Relaxed structures from a DFT study of Cl2 adsorbed on bare Co(0001)

They can include metastable forms and reference structures, such as a clean host or a free molecule. Learned potentials proposed many of the starting structures, and made any amorphous part.

A slab (Cl2Co64, net moment 115.6 μB), relaxed in r2SCAN+rVV10 with the first 32 atoms held:
66
Lattice="9.8533 0 0 -4.9267 8.5332 0 0 0 23" pbc="T T F"
Co 0 1.422 5
Co 2.463 1.422 5
Co 4.927 1.422 5
Co 7.39 1.422 5
Co -1.232 3.555 5
Co 1.232 3.555 5
Co 3.695 3.555 5
Co 6.158 3.555 5
Co -2.463 5.689 5
Co 0 5.689 5
Co 2.463 5.689 5
Co 4.927 5.689 5
Co -3.695 7.822 5
Co -1.232 7.822 5
Co 1.232 7.822 5
Co 3.695 7.822 5
Co 1.232 0.711 7.001
Co 3.695 0.711 7.001
Co 6.158 0.711 7.001
Co 8.622 0.711 7.001
Co 0 2.844 7.001
Co 2.463 2.844 7.001
Co 4.927 2.844 7.001
Co 7.39 2.844 7.001
Co -1.232 4.978 7.001
Co 1.232 4.978 7.001
Co 3.695 4.978 7.001
Co 6.158 4.978 7.001
Co -2.463 7.111 7.001
Co 0 7.111 7.001
Co 2.463 7.111 7.001
Co 4.927 7.111 7.001
Co -2.499 5.706 9.041
Co -0.039 5.707 9.046
Co 2.428 5.702 9.037
Co 4.895 5.708 9.044
Co 1.192 7.838 9.042
Co -0.035 1.443 9.095
Co 2.424 1.438 9.105
Co 4.887 1.446 9.085
Co 7.364 1.44 9.053
Co -1.256 3.571 9.06
Co 1.2 3.557 9.069
Co 3.662 3.569 9.087
Co 6.117 3.567 9.055
Co 3.659 7.848 9.065
Co -3.731 7.852 9.056
Co -1.264 7.853 9.058
Co 1.207 0.671 11.049
Co 6.155 0.702 10.955
Co 8.547 0.703 11.043
Co 2.446 2.89 11.038
Co 7.34 2.878 10.957
Co -1.262 4.999 10.971
Co 1.198 4.993 10.958
Co 3.655 5.034 10.968
Co 6.136 4.992 10.97
Co -2.488 7.12 10.962
Co -0.038 7.127 10.97
Co 2.423 7.12 10.965
Co 4.899 7.096 10.963
Co 3.668 0.713 11.061
Co -0.034 2.901 11.051
Co 4.914 2.861 11.059
Cl -0.048 1.427 12.862
Cl 3.661 2.161 12.885

A slab (Cl2Co64, net moment 115.6 μB), relaxed in r2SCAN+rVV10 with the first 32 atoms held:
66
Lattice="9.8533 0 0 -4.9267 8.5332 0 0 0 23" pbc="T T F"
Co 0 1.422 5
Co 2.463 1.422 5
Co 4.927 1.422 5
Co 7.39 1.422 5
Co -1.232 3.555 5
Co 1.232 3.555 5
Co 3.695 3.555 5
Co 6.158 3.555 5
Co -2.463 5.689 5
Co 0 5.689 5
Co 2.463 5.689 5
Co 4.927 5.689 5
Co -3.695 7.822 5
Co -1.232 7.822 5
Co 1.232 7.822 5
Co 3.695 7.822 5
Co 1.232 0.711 7.001
Co 3.695 0.711 7.001
Co 6.158 0.711 7.001
Co 8.622 0.711 7.001
Co 0 2.844 7.001
Co 2.463 2.844 7.001
Co 4.927 2.844 7.001
Co 7.39 2.844 7.001
Co -1.232 4.978 7.001
Co 1.232 4.978 7.001
Co 3.695 4.978 7.001
Co 6.158 4.978 7.001
Co -2.463 7.111 7.001
Co 0 7.111 7.001
Co 2.463 7.111 7.001
Co 4.927 7.111 7.001
Co 7.356 1.447 9.041
Co 6.125 3.576 9.044
Co 2.429 5.718 9.043
Co 4.897 5.715 9.038
Co 3.659 7.849 9.047
Co -0.026 1.438 9.06
Co 2.427 1.445 9.096
Co 4.883 1.44 9.056
Co -1.263 3.588 9.056
Co 1.202 3.572 9.054
Co 3.654 3.575 9.065
Co -2.492 5.713 9.086
Co -0.04 5.714 9.085
Co 1.188 7.837 9.059
Co -3.713 7.851 9.07
Co -1.266 7.85 9.105
Co 6.138 0.729 10.961
Co 8.587 0.73 10.972
Co 3.717 0.755 11.049
Co -0.055 2.873 10.958
Co 2.432 2.914 11.044
Co 4.925 2.878 10.963
Co 7.365 2.858 10.971
Co 1.238 4.987 10.955
Co 3.667 5.009 10.965
Co 6.089 4.986 10.968
Co -2.512 7.104 11.038
Co 2.431 7.138 10.97
Co 4.896 7.135 10.959
Co 1.165 0.712 11.052
Co -1.253 4.981 11.057
Co -0.016 7.135 11.061
Cl 2.435 1.463 12.863
Cl -1.27 6.419 12.885

A slab (Cl2Co64, net moment 104.3 μB), relaxed in rev-vdW-DF2 with the first 32 atoms held:
66
Lattice="9.8918 0 0 -4.9459 8.5665 0 0 0 23.0897" pbc="T T F"
Co 0 1.428 5.019
Co 2.473 1.428 5.019
Co 4.946 1.428 5.019
Co 7.419 1.428 5.019
Co -1.237 3.569 5.019
Co 1.237 3.569 5.019
Co 3.709 3.569 5.019
Co 6.182 3.569 5.019
Co -2.473 5.711 5.019
Co 0 5.711 5.019
Co 2.473 5.711 5.019
Co 4.946 5.711 5.019
Co -3.709 7.853 5.019
Co -1.237 7.853 5.019
Co 1.237 7.853 5.019
Co 3.709 7.853 5.019
Co 1.237 0.714 7.028
Co 3.709 0.714 7.028
Co 6.182 0.714 7.028
Co 8.656 0.714 7.028
Co 0 2.855 7.028
Co 2.473 2.855 7.028
Co 4.946 2.855 7.028
Co 7.419 2.855 7.028
Co -1.237 4.997 7.028
Co 1.237 4.997 7.028
Co 3.709 4.997 7.028
Co 6.182 4.997 7.028
Co -2.473 7.139 7.028
Co 0 7.139 7.028
Co 2.473 7.139 7.028
Co 4.946 7.139 7.028
Co 0.006 1.425 9.089
Co 2.479 1.418 9.095
Co 4.948 1.427 9.083
Co 7.433 1.421 9.066
Co -1.223 3.562 9.067
Co 1.241 3.555 9.077
Co 3.716 3.557 9.082
Co 6.183 3.559 9.064
Co -2.466 5.704 9.054
Co 0.005 5.704 9.059
Co 2.478 5.702 9.054
Co 4.954 5.705 9.056
Co 1.241 7.843 9.058
Co -3.7 7.853 9.063
Co -1.228 7.855 9.065
Co 3.715 7.856 9.07
Co 1.238 0.675 11.044
Co 6.203 0.69 10.987
Co 2.483 2.884 11.04
Co 7.405 2.868 10.987
Co -1.234 5.004 10.999
Co 1.237 5.006 10.997
Co 3.708 5.025 10.993
Co 6.191 5.003 10.999
Co -2.467 7.128 10.994
Co 0.009 7.127 11.002
Co 2.473 7.129 10.999
Co 4.952 7.107 10.992
Co 3.722 0.681 11.057
Co 8.622 0.691 11.057
Co -0.005 2.889 11.058
Co 4.976 2.865 11.059
Cl -0.022 1.428 12.87
Cl 3.726 2.139 12.874

A slab (Cl2Co64, net moment 106.2 μB), relaxed in vdW-DF2 with the first 32 atoms held:
66
Lattice="10.2031 0 0 -5.1016 8.8362 0 0 0 23.8165" pbc="T T F"
Co 0 1.472 5.178
Co 2.55 1.472 5.178
Co 5.102 1.472 5.178
Co 7.652 1.472 5.178
Co -1.276 3.681 5.178
Co 1.276 3.681 5.178
Co 3.826 3.681 5.178
Co 6.377 3.681 5.178
Co -2.55 5.891 5.178
Co 0 5.891 5.178
Co 2.55 5.891 5.178
Co 5.102 5.891 5.178
Co -3.826 8.1 5.178
Co -1.276 8.1 5.178
Co 1.276 8.1 5.178
Co 3.826 8.1 5.178
Co 1.276 0.736 7.25
Co 3.826 0.736 7.25
Co 6.377 0.736 7.25
Co 8.928 0.736 7.25
Co 0 2.945 7.25
Co 2.55 2.945 7.25
Co 5.102 2.945 7.25
Co 7.652 2.945 7.25
Co -1.276 5.155 7.25
Co 1.276 5.155 7.25
Co 3.826 5.155 7.25
Co 6.377 5.155 7.25
Co -2.55 7.363 7.25
Co 0 7.363 7.25
Co 2.55 7.363 7.25
Co 5.102 7.363 7.25
Co 6.38 3.669 9.348
Co -2.541 5.881 9.337
Co 0.007 5.88 9.344
Co 2.559 5.879 9.335
Co 5.113 5.882 9.338
Co 1.282 8.088 9.341
Co 0.01 1.468 9.387
Co 2.559 1.461 9.396
Co 5.106 1.472 9.375
Co 7.673 1.464 9.353
Co -1.254 3.671 9.357
Co 1.285 3.66 9.372
Co 3.837 3.666 9.375
Co -3.813 8.101 9.35
Co -1.262 8.103 9.353
Co 3.836 8.104 9.359
Co 6.409 0.703 11.321
Co 7.637 2.961 11.323
Co -1.27 5.159 11.341
Co 1.28 5.162 11.337
Co 3.826 5.19 11.329
Co 6.393 5.159 11.338
Co -2.538 7.348 11.332
Co 0.013 7.348 11.343
Co 2.553 7.349 11.338
Co 5.114 7.319 11.328
Co 1.285 0.68 11.393
Co 3.846 0.693 11.413
Co 8.885 0.704 11.41
Co -0.001 2.99 11.415
Co 2.571 2.981 11.394
Co 5.146 2.957 11.411
Cl -0.018 1.459 13.322
Cl 3.861 2.206 13.332

A slab (Cl2Co64, net moment 108.5 μB), relaxed in RPBE with the first 32 atoms held:
66
Lattice="10.0524 0 0 -5.0262 8.7056 0 0 0 23.4646" pbc="T T F"
Co 0 1.451 5.101
Co 2.513 1.451 5.101
Co 5.027 1.451 5.101
Co 7.539 1.451 5.101
Co -1.257 3.627 5.101
Co 1.257 3.627 5.101
Co 3.77 3.627 5.101
Co 6.282 3.627 5.101
Co -2.513 5.804 5.101
Co 0 5.804 5.101
Co 2.513 5.804 5.101
Co 5.026 5.804 5.101
Co -3.77 7.98 5.101
Co -1.257 7.98 5.101
Co 1.257 7.98 5.101
Co 3.77 7.98 5.101
Co 1.257 0.725 7.142
Co 3.77 0.725 7.142
Co 6.282 0.725 7.142
Co 8.796 0.725 7.142
Co 0 2.901 7.142
Co 2.513 2.901 7.142
Co 5.027 2.901 7.142
Co 7.539 2.901 7.142
Co -1.257 5.079 7.142
Co 1.257 5.079 7.142
Co 3.77 5.079 7.142
Co 6.282 5.079 7.142
Co -2.513 7.255 7.142
Co 0 7.255 7.142
Co 2.513 7.255 7.142
Co 5.027 7.255 7.142
Co 7.547 1.45 9.218
Co -0.001 1.452 9.246
Co 5.021 1.457 9.236
Co -1.248 3.625 9.221
Co 1.256 3.614 9.236
Co 3.769 3.62 9.238
Co 6.276 3.622 9.215
Co -2.514 5.802 9.203
Co -0.004 5.801 9.209
Co 2.511 5.799 9.203
Co 5.026 5.803 9.206
Co -3.769 7.988 9.217
Co -1.256 7.99 9.22
Co 1.252 7.976 9.208
Co 3.768 7.989 9.222
Co 2.51 1.447 9.256
Co 1.247 0.687 11.23
Co 3.775 0.702 11.242
Co 6.299 0.703 11.158
Co 8.752 0.705 11.235
Co -0.012 2.938 11.243
Co 2.523 2.933 11.229
Co 5.049 2.916 11.239
Co 7.517 2.921 11.157
Co -1.261 5.089 11.172
Co 1.25 5.088 11.168
Co 3.76 5.114 11.165
Co 6.286 5.088 11.17
Co -2.513 7.25 11.165
Co 0 7.248 11.173
Co 2.504 7.249 11.169
Co 5.026 7.225 11.164
Cl -0.048 1.443 13.094
Cl 3.803 2.186 13.104
